Relaxed surfaces of LiCuSi (Pnma)

Miller indices refer to the conventional cell with roughly a = 6.4 Å, b = 3.9 Å, c = 6.6 Å. A slab's termination, or an adsorbate's site, needn't be the most stable one. Unless it was free, the lattice is the bulk crystal's, which may come from another functional.

A (210) slab (20 Cu, 20 Li and 20 Si atoms), relaxed in PBEsol:
60
Lattice="6.6769 0 0 0 10.063 0 0 0 25.5629" pbc="T T F"
Li 5.262 4.413 7.148
Li 4.753 9.445 7.148
Li 2.095 1.084 7.927
Li 1.243 6.115 7.927
Cu 4.325 2.231 8.093
Cu 5.69 7.263 8.093
Si 2.809 3.931 8.245
Si 0.529 8.963 8.245
Si 6.327 1.182 8.506
Si 3.689 6.213 8.506
Cu 0.599 3.378 8.752
Cu 2.74 8.409 8.752
Si 4.07 0.359 9.472
Si 5.946 5.391 9.472
Li 5.392 2.982 10.218
Li 4.624 8.014 10.218
Cu 2.939 2.352 10.264
Cu 0.399 7.383 10.264
Cu 3.764 4.851 10.386
Cu 6.252 9.882 10.386
Si 0.795 1.782 10.897
Si 2.543 6.814 10.897
Li 1.282 4.397 10.976
Li 2.056 9.429 10.976
Li 4.578 0.799 12.143
Si 4.019 3.395 12.138
Li 5.437 5.831 12.143
Si 5.996 8.427 12.138
Cu 6.259 2.77 12.735
Cu 3.756 7.802 12.735
Cu 0.417 0.292 12.828
Cu 2.921 5.323 12.828
Li 2.098 2.263 13.42
Si 0.681 4.699 13.425
Li 1.24 7.294 13.42
Si 2.657 9.73 13.425
Li 4.621 3.697 14.587
Li 5.394 8.728 14.587
Si 5.882 1.28 14.666
Si 4.133 6.311 14.666
Cu 0.425 3.243 15.177
Cu 2.913 8.275 15.177
Li 1.285 0.08 15.345
Cu 3.737 0.71 15.299
Li 2.053 5.112 15.345
Cu 6.278 5.742 15.299
Si 2.607 2.703 16.091
Si 0.731 7.734 16.091
Cu 3.937 4.716 16.811
Cu 6.078 9.748 16.811
Si 0.35 1.88 17.057
Si 2.988 6.912 17.057
Si 6.148 4.162 17.317
Si 3.868 9.194 17.317
Cu 2.352 0.831 17.47
Cu 0.987 5.863 17.47
Li 4.582 1.978 17.636
Li 5.434 7.01 17.636
Li 1.924 3.681 18.414
Li 1.415 8.712 18.414
